Relaxed point defects in Sr3P2H4 (Pna21)

Each is one defect in a periodic cell, named by the atoms that it adds and removes. Nearby atoms may have rearranged, and its site needn't be the most stable one. Unless it was free, the lattice is the bulk crystal's, which may come from another functional.

H in place of one Sr atom (H65P32Sr47, charge -3), relaxed in r2SCAN+rVV10:
144
Lattice="7.0953 -8.8667 0 7.0953 8.8667 0 0 0 22.1894" pbc="T T T"
Sr 10.777 -2.21 0.015
Sr 10.769 2.277 0.021
Sr 7.214 4.366 0.001
P 6.116 -6.79 2.043
H 7.438 -6.223 1.988
H 3.906 -4.818 2.022
P 6.106 -2.349 2.049
H 7.437 -1.802 2.01
H 3.89 -0.391 1.996
H 10.988 -0.406 2.003
P 2.552 0.137 2.047
P 6.113 2.083 2.048
H 7.452 2.613 2.038
H 3.886 4.011 1.975
P 9.662 4.576 2.047
H 7.424 7.088 1.972
P 9.656 -4.301 2.051
P 9.657 0.139 2.055
P 6.113 6.501 2.051
Sr 7.229 -4.494 3.971
Sr 3.682 -2.156 3.967
Sr 10.782 -2.16 3.975
Sr 0.135 -0.061 3.963
Sr 7.231 -0.056 3.974
Sr 3.683 2.272 3.967
Sr 10.786 2.274 3.976
Sr 7.238 4.381 3.98
H 8.373 -6.668 4.845
H 4.824 -4.414 4.847
H 8.372 -2.238 4.847
H 4.822 0.019 4.849
H 11.92 0.019 4.845
H 8.375 2.202 4.849
H 4.826 4.45 4.846
H 8.374 6.631 4.849
H 7.271 -4.455 6.486
H 3.724 -2.202 6.487
H 10.82 -2.202 6.489
H 0.175 -0.018 6.483
H 7.271 -0.018 6.49
H 3.723 2.232 6.486
H 10.822 2.23 6.49
H 7.271 4.418 6.491
Sr 8.381 -6.673 7.324
Sr 4.832 -4.419 7.326
Sr 8.379 -2.238 7.327
Sr 4.831 0.014 7.332
Sr 11.933 0.015 7.325
Sr 8.381 2.196 7.326
Sr 4.832 4.451 7.325
Sr 8.378 6.633 7.327
P 5.889 -6.626 9.199
P 9.43 -4.462 9.195
P 5.882 -2.2 9.193
P 2.336 -0.031 9.196
P 9.443 -0.032 9.187
P 5.885 2.245 9.189
P 9.427 4.404 9.191
P 5.882 6.674 9.2
H 7.241 -6.601 9.684
H 3.685 -4.474 9.678
H 7.234 -2.185 9.685
H 3.683 -0.059 9.695
H 10.792 -0.054 9.683
H 7.235 2.27 9.681
H 3.689 4.376 9.678
H 7.235 6.685 9.687
Sr 6.958 0.054 11.131
Sr 14.05 0.053 11.148
Sr 10.493 2.167 11.139
Sr 6.943 -4.379 11.16
Sr 3.384 -2.292 11.163
Sr 10.494 -2.291 11.151
Sr 3.394 2.16 11.155
Sr 6.932 4.481 11.154
P 8.071 -2.066 13.05
P 4.523 -0.135 12.986
H 3.162 0.334 13.046
P 8.078 2.347 13.039
H 6.728 -7.058 13.086
P 8.064 -6.516 13.078
P 4.494 -4.558 13.083
H 10.24 -4.067 13.116
H 6.744 -2.623 13.094
P 11.581 -0.132 13.055
H 10.242 0.398 13.085
H 6.765 1.763 13.112
P 4.48 4.264 13.11
H 6.692 6.235 13.09
P 8.025 6.779 13.075
H 3.199 -3.944 13.203
Sr 6.929 -4.387 15.1
Sr 10.499 -2.255 15.122
Sr 13.93 0.03 15.116
Sr 10.496 2.182 15.116
Sr 6.939 4.431 15.096
Sr 3.428 -2.02 15.243
Sr 6.853 -0.004 15.164
Sr 3.476 1.949 15.203
H 5.952 -2.257 15.825
H 2.021 -0.01 15.76
H 6.002 2.257 15.82
H 5.849 -6.529 15.874
H 9.227 -4.278 15.897
H 9.375 -0.014 15.863
H 9.277 4.353 15.877
H 5.854 6.548 15.877
H 4.725 -0.007 16.514
H 12.634 0.014 17.223
H 3.675 -2.829 17.437
H 3.682 2.841 17.381
H 6.878 -4.411 17.61
H 10.465 -2.254 17.603
H 7.157 -0.002 17.603
H 10.446 2.251 17.594
H 6.889 4.42 17.602
Sr 5.73 -2.043 18.318
Sr 5.736 2.062 18.305
Sr 5.759 -6.63 18.407
Sr 9.315 -4.432 18.388
Sr 9.475 -0.008 18.383
Sr 9.314 4.419 18.402
Sr 5.771 6.661 18.41
P 8.222 -6.666 20.288
P 4.729 -4.393 20.348
P 8.312 -2.21 20.328
H 3.364 -0.006 20.255
P 8.306 2.176 20.33
P 4.728 4.437 20.341
P 8.217 6.626 20.308
P 4.787 0.024 20.417
P 11.804 0.027 20.415
H 6.919 -2.203 20.688
H 6.912 2.175 20.688
H 6.885 -6.499 20.805
H 10.448 -4.446 20.772
H 10.451 4.5 20.782
H 6.88 6.466 20.826
H 10.439 0.027 20.87
Sr 0.146 -0.013 22.115
Sr 3.631 2.208 22.142
Sr 7.226 -4.422 22.175
Sr 3.623 -2.146 22.152
Sr 7.204 -0.028 22.177

H in place of one Sr atom (H65P32Sr47, charge -2, atomic moments summing to 0.5 μB), relaxed in r2SCAN+rVV10:
144
Lattice="7.0953 -8.8667 0 7.0953 8.8667 0 0 0 22.1894" pbc="T T T"
Sr 7.215 -4.425 0.01
Sr 10.769 -2.21 0.03
Sr 7.214 -0.03 0.004
Sr 10.763 2.274 0.036
Sr 7.201 4.36 0.023
P 6.116 -6.775 2.04
H 7.451 -6.238 1.994
H 3.908 -4.804 2.016
P 9.655 -4.311 2.046
P 6.106 -2.344 2.046
H 7.446 -1.817 2.011
H 3.896 -0.382 2.004
H 10.998 -0.394 2.001
P 9.658 0.131 2.048
P 6.115 2.087 2.044
H 7.461 2.598 2.038
H 3.897 4.026 1.982
P 9.657 4.571 2.042
P 6.112 6.51 2.045
H 7.441 7.06 1.989
P 2.552 0.129 2.052
Sr 7.234 -4.486 3.993
Sr 3.684 -2.162 3.989
Sr 10.783 -2.167 3.991
Sr 0.136 -0.053 3.986
Sr 7.234 -0.052 3.992
Sr 3.687 2.267 3.989
Sr 10.786 2.269 3.992
Sr 7.237 4.386 3.997
H 8.369 -6.668 4.832
H 4.821 -4.416 4.83
H 8.37 -2.238 4.83
H 4.821 0.018 4.833
H 11.917 0.018 4.829
H 8.372 2.203 4.831
H 4.823 4.451 4.829
H 8.368 6.632 4.834
H 7.271 -4.453 6.482
H 3.722 -2.202 6.482
H 10.82 -2.203 6.48
H 0.175 -0.017 6.48
H 7.272 -0.017 6.484
H 3.723 2.231 6.481
H 10.821 2.23 6.482
H 7.27 4.419 6.485
Sr 8.383 -6.671 7.334
Sr 4.832 -4.418 7.333
Sr 8.379 -2.237 7.333
Sr 4.831 0.013 7.337
Sr 11.932 0.015 7.332
Sr 8.38 2.197 7.331
Sr 4.831 4.449 7.331
Sr 8.38 6.634 7.335
P 5.89 -6.626 9.198
P 9.432 -4.461 9.196
P 5.884 -2.199 9.194
P 2.338 -0.029 9.197
P 9.443 -0.03 9.186
P 5.885 2.244 9.189
P 9.428 4.406 9.191
P 5.884 6.673 9.198
H 7.242 -6.6 9.685
H 3.685 -4.473 9.679
H 7.236 -2.184 9.685
H 3.686 -0.057 9.695
H 10.791 -0.053 9.684
H 7.237 2.268 9.68
H 3.691 4.376 9.68
H 7.236 6.685 9.687
Sr 10.494 -2.288 11.145
Sr 6.958 0.053 11.13
Sr 14.05 0.053 11.143
Sr 10.493 2.17 11.132
Sr 6.932 4.48 11.148
Sr 6.944 -4.38 11.156
Sr 3.386 -2.29 11.162
Sr 3.395 2.161 11.157
P 4.521 -0.132 12.994
P 8.078 2.345 13.039
H 6.725 -7.05 13.084
P 8.064 -6.517 13.08
P 4.494 -4.558 13.082
H 10.235 -4.075 13.111
H 6.738 -2.61 13.089
P 8.07 -2.067 13.051
P 11.579 -0.129 13.053
H 3.154 0.32 13.05
H 10.235 0.388 13.079
H 6.758 1.776 13.109
P 4.481 4.269 13.111
H 6.694 6.237 13.089
P 8.028 6.78 13.078
H 3.196 -3.948 13.202
Sr 6.929 -4.381 15.078
Sr 10.501 -2.256 15.098
Sr 6.858 0.001 15.144
Sr 13.931 0.033 15.094
Sr 10.499 2.177 15.091
Sr 6.944 4.432 15.075
Sr 3.424 -2.024 15.229
Sr 3.473 1.957 15.191
H 5.947 -2.255 15.828
H 2.022 -0.007 15.776
H 6.003 2.263 15.822
H 5.853 -6.525 15.881
H 9.233 -4.283 15.898
H 9.379 -0.016 15.869
H 9.284 4.354 15.879
H 5.857 6.547 15.883
H 4.749 0.008 16.56
H 12.593 0.014 17.218
H 3.668 2.827 17.399
H 3.65 -2.799 17.458
H 6.877 -4.408 17.618
H 10.464 -2.26 17.604
H 7.174 -0.001 17.609
H 10.446 2.254 17.596
H 6.892 4.422 17.609
Sr 5.728 -2.026 18.279
Sr 5.734 2.046 18.265
Sr 5.75 -6.625 18.371
Sr 9.316 -4.427 18.352
Sr 9.496 -0.009 18.353
Sr 9.317 4.416 18.361
Sr 5.762 6.65 18.373
P 8.223 -6.677 20.295
P 4.725 -4.388 20.348
P 8.306 -2.221 20.328
H 3.364 -0.002 20.269
P 8.303 2.189 20.328
P 4.724 4.424 20.343
P 8.22 6.639 20.312
P 4.788 0.023 20.425
P 11.82 0.022 20.423
H 6.912 -2.216 20.682
H 6.908 2.178 20.68
H 6.881 -6.544 20.811
H 10.445 -4.432 20.776
H 10.447 4.484 20.784
H 6.881 6.494 20.832
H 10.451 0.026 20.868
Sr 3.631 -2.147 22.185
Sr 0.129 -0.022 22.174
Sr 3.634 2.21 22.177

H in place of one P atom (H65P31Sr48, charge +2), loosely relaxed in r2SCAN+rVV10:
144
Lattice="7.0953 -8.8667 0 7.0953 8.8667 0 0 0 22.1894" pbc="T T T"
Sr 7.26 -4.47 0.002
Sr 10.731 -2.17 0.016
Sr 10.759 2.259 0.015
Sr 7.263 4.429 0.024
P 6.191 -6.81 2.005
H 7.512 -6.243 1.974
H 3.958 -4.721 1.992
P 9.729 -4.461 2.004
P 6.092 -2.33 1.999
H 7.419 -1.777 1.976
H 4.086 -0.501 1.984
H 11.024 -0.361 1.995
H 3.325 -0.32 1.972
P 9.668 0.124 2.001
P 6.083 2.161 1.997
H 7.511 2.273 1.971
H 4.064 4.277 1.981
P 9.698 4.637 2.006
P 6.167 6.589 2.006
H 7.491 7.168 1.969
Sr 7.29 -4.493 3.978
Sr 10.757 -2.171 3.987
Sr 7.24 -0.013 3.97
Sr 10.782 2.259 3.985
Sr 7.281 4.43 3.967
Sr 3.834 -2.331 4.09
Sr 3.826 2.383 4.081
Sr 7.093 8.824 4.073
H 8.504 -6.83 4.712
H 4.67 0.017 4.696
H 8.506 6.807 4.723
H 4.886 -4.46 4.812
H 8.348 -2.237 4.776
H 11.867 0.016 4.813
H 8.365 2.223 4.774
H 4.867 4.495 4.808
H 7.318 -4.498 6.424
H 10.813 -2.193 6.446
H 7.227 -0.003 6.415
H 10.822 2.237 6.45
H 7.315 4.487 6.424
H 3.779 -2.247 6.501
H 0.122 0 6.486
H 3.777 2.285 6.483
Sr 8.408 -6.672 7.335
Sr 8.384 -2.229 7.326
Sr 4.84 0.021 7.339
Sr 8.385 2.22 7.321
Sr 8.407 6.659 7.336
Sr 4.865 -4.45 7.361
Sr 11.907 0.022 7.362
Sr 4.863 4.492 7.353
P 5.91 -6.631 9.209
P 9.445 -4.447 9.192
P 5.902 -2.192 9.188
P 2.355 -0.012 9.196
P 9.422 -0.012 9.197
P 5.901 2.252 9.187
P 9.444 4.419 9.193
P 5.906 6.688 9.207
H 7.267 -6.619 9.684
H 3.703 -4.457 9.677
H 7.254 -2.166 9.679
H 3.713 -0.025 9.672
H 10.778 -0.026 9.676
H 7.254 2.25 9.675
H 3.704 4.407 9.675
H 7.264 6.703 9.682
Sr 6.955 -4.384 11.121
Sr 3.405 -2.254 11.119
Sr 10.494 -2.249 11.12
Sr 14.049 0.048 11.13
Sr 6.942 0.05 11.12
Sr 3.406 2.188 11.12
Sr 10.495 2.183 11.12
Sr 6.954 4.482 11.12
H 6.69 -7.007 13.082
P 8.046 -6.52 13.093
P 4.494 -4.55 13.091
H 10.237 -4.054 13.078
H 6.688 -2.587 13.08
P 8.038 -2.085 13.091
P 4.489 -0.115 13.09
P 11.586 -0.116 13.092
H 3.137 0.381 13.079
H 10.235 0.382 13.08
H 6.687 1.854 13.079
P 8.04 2.347 13.091
P 4.495 4.318 13.092
H 10.237 4.812 13.081
H 6.693 6.287 13.078
P 8.047 6.778 13.093
Sr 6.93 -4.385 15.042
Sr 3.384 -2.258 15.045
Sr 10.472 -2.256 15.041
Sr 6.922 0.054 15.038
Sr 14.027 0.052 15.038
Sr 3.383 2.18 15.045
Sr 10.474 2.178 15.042
Sr 6.931 4.489 15.042
H 5.795 -6.635 15.903
H 9.342 -4.445 15.912
H 5.801 -2.201 15.91
H 2.248 -0.009 15.913
H 9.327 -0.008 15.906
H 5.8 2.247 15.913
H 9.342 4.429 15.911
H 5.794 6.678 15.902
H 6.906 -4.432 17.593
H 3.359 -2.219 17.593
H 10.439 -2.224 17.585
H 6.863 0.021 17.591
H 14 0.017 17.59
H 3.357 2.208 17.595
H 10.443 2.209 17.584
H 6.904 4.47 17.593
Sr 5.791 -6.655 18.353
Sr 9.332 -4.443 18.369
Sr 5.791 -2.204 18.362
Sr 2.243 -0.007 18.369
Sr 9.301 -0.004 18.361
Sr 5.791 2.245 18.366
Sr 9.334 4.429 18.367
Sr 5.787 6.684 18.355
P 8.31 -6.703 20.345
P 4.773 -4.463 20.27
P 8.264 -2.234 20.309
P 4.708 0.025 20.35
P 11.76 0.022 20.275
P 8.272 2.218 20.309
P 4.761 4.505 20.287
P 8.31 6.668 20.336
H 10.481 -4.314 20.714
H 10.401 0.044 20.744
H 10.495 4.376 20.705
H 6.936 6.554 20.747
H 6.935 -6.609 20.76
H 6.899 -2.252 20.769
H 3.336 0.03 20.796
H 6.906 2.24 20.767
Sr 3.789 -2.32 22.066
Sr 14.128 -0.034 22.073
Sr 3.784 2.374 22.074
Sr 7.229 -0.005 22.18

H in place of one P atom (H65P31Sr48, charge +1, atomic moments summing to 0.2 μB), loosely relaxed in r2SCAN+rVV10:
144
Lattice="7.0953 -8.8667 0 7.0953 8.8667 0 0 0 22.1894" pbc="T T T"
Sr 7.247 -4.471 0.012
Sr 10.75 -2.166 0.021
Sr 7.224 -0.017 0.009
Sr 10.756 2.273 0.012
Sr 7.245 4.436 0.029
P 6.116 -6.744 2
H 7.492 -6.323 1.972
H 3.939 -4.769 1.989
P 9.735 -4.396 2.001
P 6.2 -2.352 2.001
H 7.55 -1.851 1.981
H 4.286 -0.601 1.985
H 3.517 -0.411 1.975
H 11.016 -0.352 1.991
P 9.663 0.14 2.001
P 6.077 2.167 1.996
H 7.51 2.19 1.97
H 4.024 4.084 1.979
P 9.692 4.624 2.001
P 6.139 6.588 1.999
H 7.471 7.174 1.966
Sr 7.278 -4.498 3.967
Sr 3.785 -2.235 4.002
Sr 10.779 -2.161 3.972
Sr 0.087 -0.017 3.972
Sr 7.237 -0.023 3.956
Sr 3.744 2.307 4.012
Sr 10.785 2.274 3.978
Sr 7.264 4.432 3.955
H 4.719 0.029 4.726
H 8.445 -6.732 4.768
H 4.854 -4.413 4.805
H 8.372 -2.223 4.794
H 11.89 0.029 4.808
H 8.365 2.221 4.783
H 4.838 4.457 4.809
H 8.451 6.724 4.764
H 7.298 -4.465 6.446
H 7.238 -0.002 6.429
H 7.295 4.46 6.442
H 3.77 -2.221 6.472
H 10.823 -2.194 6.458
H 0.139 0.004 6.464
H 10.819 2.245 6.459
H 3.76 2.27 6.473
Sr 8.394 -6.666 7.313
Sr 4.857 -4.429 7.328
Sr 8.386 -2.225 7.309
Sr 4.835 0.023 7.312
Sr 11.919 0.025 7.328
Sr 8.384 2.22 7.306
Sr 4.857 4.481 7.33
Sr 8.399 6.659 7.301
P 5.901 -6.624 9.201
P 9.442 -4.448 9.19
P 5.898 -2.185 9.189
P 2.351 -0.013 9.19
P 9.429 -0.012 9.192
P 5.896 2.249 9.187
P 9.441 4.424 9.187
P 5.903 6.689 9.198
H 7.26 -6.614 9.671
H 3.703 -4.459 9.663
H 7.254 -2.168 9.667
H 3.71 -0.024 9.66
H 10.789 -0.024 9.66
H 7.253 2.251 9.665
H 3.704 4.406 9.667
H 7.264 6.698 9.665
Sr 6.95 -4.383 11.112
Sr 3.401 -2.252 11.111
Sr 10.494 -2.249 11.111
Sr 14.045 0.05 11.118
Sr 6.944 0.051 11.114
Sr 3.401 2.185 11.112
Sr 10.493 2.184 11.111
Sr 6.95 4.484 11.111
H 6.693 -7.019 13.081
P 8.042 -6.516 13.091
P 4.493 -4.552 13.09
H 10.241 -4.045 13.079
H 6.693 -2.592 13.079
P 8.039 -2.082 13.091
P 4.49 -0.118 13.09
P 11.586 -0.117 13.09
H 3.142 0.388 13.081
H 10.238 0.39 13.08
H 6.692 1.846 13.081
P 8.04 2.351 13.09
P 4.494 4.315 13.09
H 10.241 4.824 13.081
H 6.695 6.278 13.08
P 8.043 6.783 13.091
Sr 6.926 -4.381 15.053
Sr 3.379 -2.254 15.055
Sr 10.474 -2.254 15.052
Sr 6.922 0.054 15.051
Sr 14.023 0.053 15.051
Sr 3.378 2.18 15.055
Sr 10.472 2.181 15.053
Sr 6.926 4.488 15.054
H 5.791 -6.628 15.904
H 9.34 -4.443 15.907
H 5.795 -2.195 15.91
H 2.246 -0.008 15.913
H 9.33 -0.006 15.908
H 5.795 2.241 15.91
H 9.34 4.432 15.911
H 5.795 6.676 15.906
H 6.895 -4.415 17.58
H 3.353 -2.213 17.586
H 10.44 -2.219 17.576
H 6.868 0.024 17.584
H 13.991 0.024 17.579
H 3.353 2.21 17.585
H 10.436 2.216 17.578
H 6.894 4.459 17.58
Sr 5.781 -6.631 18.38
Sr 9.326 -4.434 18.382
Sr 5.786 -2.194 18.386
Sr 2.233 -0.004 18.393
Sr 9.316 0 18.389
Sr 5.785 2.243 18.385
Sr 9.325 4.436 18.391
Sr 5.786 6.677 18.389
P 8.288 -6.675 20.31
P 4.747 -4.416 20.292
P 8.272 -2.226 20.306
P 4.71 0.033 20.346
P 11.801 0.032 20.293
P 8.265 2.217 20.309
P 4.736 4.474 20.299
P 8.296 6.659 20.32
H 10.461 -4.342 20.737
H 10.474 4.445 20.74
H 6.922 -6.622 20.757
H 6.91 -2.239 20.772
H 3.345 0.026 20.816
H 10.44 0.045 20.758
H 6.903 2.232 20.775
H 6.932 6.618 20.777
Sr 3.712 2.321 22.129
Sr 3.745 -2.233 22.153
Sr 0.029 -0.004 22.162

One H vacancy (H127P64Sr96, charge +1), relaxed in r2SCAN+rVV10:
287
Lattice="14.1906 -8.8667 0 14.1906 8.8667 0 0 0 22.1894" pbc="T T T"
Sr 10.781 -6.612 0.003
Sr 7.232 -4.486 0.009
Sr 14.328 -4.479 0.009
Sr 3.677 -2.167 0.013
Sr 10.793 -2.188 0.01
Sr 17.867 -2.151 0.04
Sr 0.136 -0.044 0.003
Sr 7.245 -0.048 0.009
Sr 14.352 -0.042 0.036
Sr 21.425 -0.044 0.01
Sr 17.867 2.237 0.037
Sr 3.678 2.257 0.012
Sr 10.789 2.273 0.008
Sr 7.232 4.394 0.008
Sr 14.329 4.394 0.008
Sr 10.78 6.696 0.004
P 13.233 -6.779 1.98
H 14.581 -6.277 1.976
H 11.027 -4.805 1.963
H 18.132 -4.806 1.977
P 9.679 -4.302 1.974
P 16.78 -4.313 1.989
P 6.143 -2.341 1.968
P 13.23 -2.346 1.99
P 20.331 -2.347 1.986
H 14.582 -1.853 1.99
H 7.493 -1.842 1.977
H 21.679 -1.842 1.983
H 3.947 -0.373 1.977
H 11.035 -0.373 1.969
H 18.138 -0.361 2.011
H 25.225 -0.372 1.974
P 2.597 0.124 1.971
P 9.686 0.128 1.969
P 16.782 0.122 2.016
P 23.876 0.127 1.981
P 6.141 2.085 1.967
P 13.229 2.091 1.989
P 20.332 2.092 1.988
H 7.489 2.591 1.97
H 14.576 2.595 1.978
H 21.683 2.586 1.982
H 11.033 4.061 1.975
H 18.13 4.062 1.979
P 9.682 4.557 1.973
P 16.781 4.564 1.987
P 13.233 6.524 1.98
H 14.582 7.022 1.973
Sr 10.801 -6.606 3.952
Sr 7.254 -4.477 3.953
Sr 14.347 -4.481 3.958
Sr 3.708 -2.173 3.954
Sr 10.799 -2.174 3.954
Sr 17.897 -2.178 3.967
Sr 0.157 -0.045 3.952
Sr 7.255 -0.042 3.951
Sr 14.345 -0.045 3.967
Sr 21.446 -0.045 3.958
Sr 3.705 2.26 3.952
Sr 10.799 2.261 3.953
Sr 17.897 2.265 3.966
Sr 7.256 4.389 3.954
Sr 14.347 4.39 3.956
Sr 10.8 6.694 3.951
H 15.483 -6.671 4.791
H 11.927 -4.417 4.791
H 19.033 -4.424 4.792
H 8.382 -2.228 4.787
H 15.478 -2.235 4.8
H 22.576 -2.237 4.791
H 4.841 0.016 4.785
H 11.924 0.016 4.792
H 19.031 0.014 4.799
H 26.123 0.015 4.79
H 8.382 2.197 4.787
H 15.479 2.203 4.8
H 22.577 2.205 4.791
H 11.927 4.448 4.79
H 19.031 4.454 4.791
H 15.484 6.637 4.791
H 10.835 -6.636 6.457
H 7.286 -4.445 6.454
H 14.38 -4.447 6.46
H 3.74 -2.203 6.455
H 10.833 -2.202 6.454
H 17.928 -2.206 6.465
H 0.19 -0.013 6.457
H 7.287 -0.012 6.453
H 14.376 -0.013 6.465
H 21.478 -0.013 6.46
H 3.74 2.23 6.455
H 10.832 2.229 6.454
H 17.928 2.231 6.464
H 7.287 4.419 6.456
H 14.379 4.421 6.459
H 10.834 6.663 6.456
Sr 15.492 -6.664 7.289
Sr 11.947 -4.419 7.29
Sr 19.039 -4.415 7.288
Sr 8.4 -2.233 7.285
Sr 15.492 -2.229 7.295
Sr 22.589 -2.228 7.29
Sr 4.847 0.015 7.282
Sr 11.946 0.015 7.291
Sr 19.038 0.014 7.293
Sr 26.136 0.015 7.291
Sr 8.4 2.205 7.285
Sr 15.49 2.2 7.295
Sr 22.589 2.201 7.289
Sr 11.946 4.448 7.29
Sr 19.038 4.444 7.287
Sr 15.491 6.635 7.289
P 12.998 -6.625 9.189
P 9.45 -4.456 9.185
P 16.545 -4.453 9.19
P 5.9 -2.2 9.175
P 12.997 -2.191 9.192
P 20.09 -2.191 9.189
P 2.355 -0.022 9.183
P 9.453 -0.022 9.182
P 16.543 -0.022 9.195
P 23.64 -0.022 9.189
P 5.901 2.245 9.178
P 12.994 2.239 9.192
P 20.09 2.238 9.188
P 9.45 4.411 9.185
P 16.543 4.406 9.188
P 12.998 6.672 9.189
H 10.811 -4.469 9.65
H 17.908 -4.457 9.649
H 7.26 -2.201 9.641
H 21.453 -2.176 9.649
H 3.716 -0.032 9.65
H 21.453 2.243 9.648
H 7.262 2.263 9.644
H 17.906 4.394 9.648
H 14.36 -6.617 9.653
H 14.358 -2.181 9.656
H 10.812 -0.03 9.652
H 17.904 -0.031 9.656
H 25.001 -0.031 9.653
H 14.355 2.247 9.655
H 10.811 4.404 9.65
H 14.359 6.681 9.653
Sr 6.948 0.034 11.039
Sr 17.595 -6.685 11.088
Sr 14.051 -4.393 11.099
Sr 21.145 -4.383 11.085
Sr 10.508 -2.259 11.09
Sr 17.595 -2.257 11.104
Sr 24.694 -2.256 11.095
Sr 14.048 0.041 11.106
Sr 21.144 0.042 11.099
Sr 28.242 0.041 11.095
Sr 10.501 2.181 11.092
Sr 17.598 2.178 11.104
Sr 24.694 2.176 11.096
Sr 14.047 4.473 11.1
Sr 21.143 4.466 11.085
Sr 17.59 6.603 11.084
P 8.057 -2.105 13.049
H 3.143 0.385 13.043
H 6.676 1.903 13
H 13.807 -7.026 13.075
P 15.155 -6.524 13.088
P 11.594 -4.56 13.089
P 18.71 -4.581 13.104
H 10.244 -4.064 13.06
H 17.365 -4.071 13.101
H 6.702 -2.595 13.064
H 13.799 -2.595 13.072
H 20.89 -2.581 13.061
P 15.145 -2.088 13.087
P 22.242 -2.089 13.085
P 4.484 -0.132 13.054
P 11.564 -0.127 13.12
P 18.693 -0.127 13.085
P 25.79 -0.127 13.082
H 10.222 0.389 13.073
H 17.344 0.372 13.071
H 24.441 0.372 13.068
H 13.794 1.844 13.074
H 20.896 1.845 13.074
P 15.144 2.343 13.086
P 8.042 2.355 13.062
P 22.243 2.35 13.086
P 11.591 4.299 13.092
P 18.7 4.323 13.103
H 10.248 4.816 13.071
H 17.349 4.819 13.083
H 13.806 6.276 13.081
P 15.153 6.78 13.086
Sr 6.935 0.058 14.855
Sr 14.033 -4.388 15.047
Sr 21.143 -4.353 15.036
Sr 24.679 -2.258 15.048
Sr 21.126 0.049 15.047
Sr 28.216 0.045 15.047
Sr 24.677 2.16 15.048
Sr 14.03 4.479 15.048
Sr 21.133 4.468 15.041
Sr 17.573 -6.708 15.057
Sr 10.483 -2.293 15.053
Sr 17.577 -2.259 15.054
Sr 14.026 0.049 15.054
Sr 10.473 2.182 15.061
Sr 17.577 2.17 15.052
Sr 17.572 6.615 15.053
H 12.899 -6.633 15.893
H 9.334 -4.437 15.901
H 16.446 -4.449 15.896
H 12.894 -2.206 15.895
H 19.994 -2.191 15.891
H 2.271 -0.02 15.895
H 16.439 -0.015 15.9
H 23.539 -0.018 15.893
H 12.89 2.237 15.898
H 19.995 2.231 15.891
H 9.342 4.402 15.898
H 16.444 4.421 15.896
H 12.898 6.666 15.894
H 5.886 -1.989 16.021
H 9.122 0.014 16.041
H 5.853 2.016 16.032
H 21.058 -4.392 17.541
H 21.055 4.421 17.547
H 17.532 -6.619 17.573
H 13.994 -4.418 17.558
H 10.482 -2.207 17.567
H 17.541 -2.226 17.559
H 24.634 -2.237 17.553
H 13.985 0.014 17.565
H 21.09 0.014 17.557
H 28.197 0.014 17.553
H 10.484 2.183 17.577
H 17.542 2.199 17.558
H 24.634 2.209 17.554
H 13.995 4.445 17.559
H 17.545 6.593 17.568
Sr 12.884 -6.639 18.385
Sr 9.34 -4.46 18.385
Sr 16.409 -4.424 18.391
Sr 12.915 -2.217 18.392
Sr 19.972 -2.174 18.388
Sr 2.233 -0.015 18.375
Sr 16.432 -0.015 18.397
Sr 23.532 -0.016 18.384
Sr 12.913 2.246 18.393
Sr 19.973 2.204 18.388
Sr 9.34 4.427 18.384
Sr 16.413 4.396 18.39
Sr 12.884 6.668 18.385
Sr 5.711 -2.371 18.472
Sr 9.531 -0.015 18.476
Sr 5.702 2.404 18.47
P 8.269 -2.216 20.215
P 4.803 0.021 20.224
P 8.26 2.168 20.21
P 15.39 -6.674 20.274
P 11.831 -4.41 20.277
P 18.9 -4.355 20.325
P 15.382 -2.237 20.3
P 22.471 -2.247 20.277
P 11.889 0.023 20.32
P 18.926 0.024 20.297
P 26.025 0.023 20.277
P 15.384 2.19 20.299
P 22.472 2.196 20.277
P 18.9 4.403 20.326
P 11.831 4.457 20.277
P 15.391 6.627 20.273
H 3.422 0.031 20.624
H 10.472 -4.407 20.747
H 21.112 -2.249 20.749
H 24.666 0.033 20.746
H 21.113 2.179 20.748
H 10.472 4.475 20.747
H 14.033 6.629 20.747
H 14.034 -6.698 20.751
H 17.535 -4.367 20.773
H 6.938 -2.212 20.758
H 14.022 -2.234 20.766
H 10.541 0.035 20.827
H 17.563 0.033 20.756
H 6.93 2.134 20.754
H 14.024 2.168 20.765
H 17.536 4.438 20.774
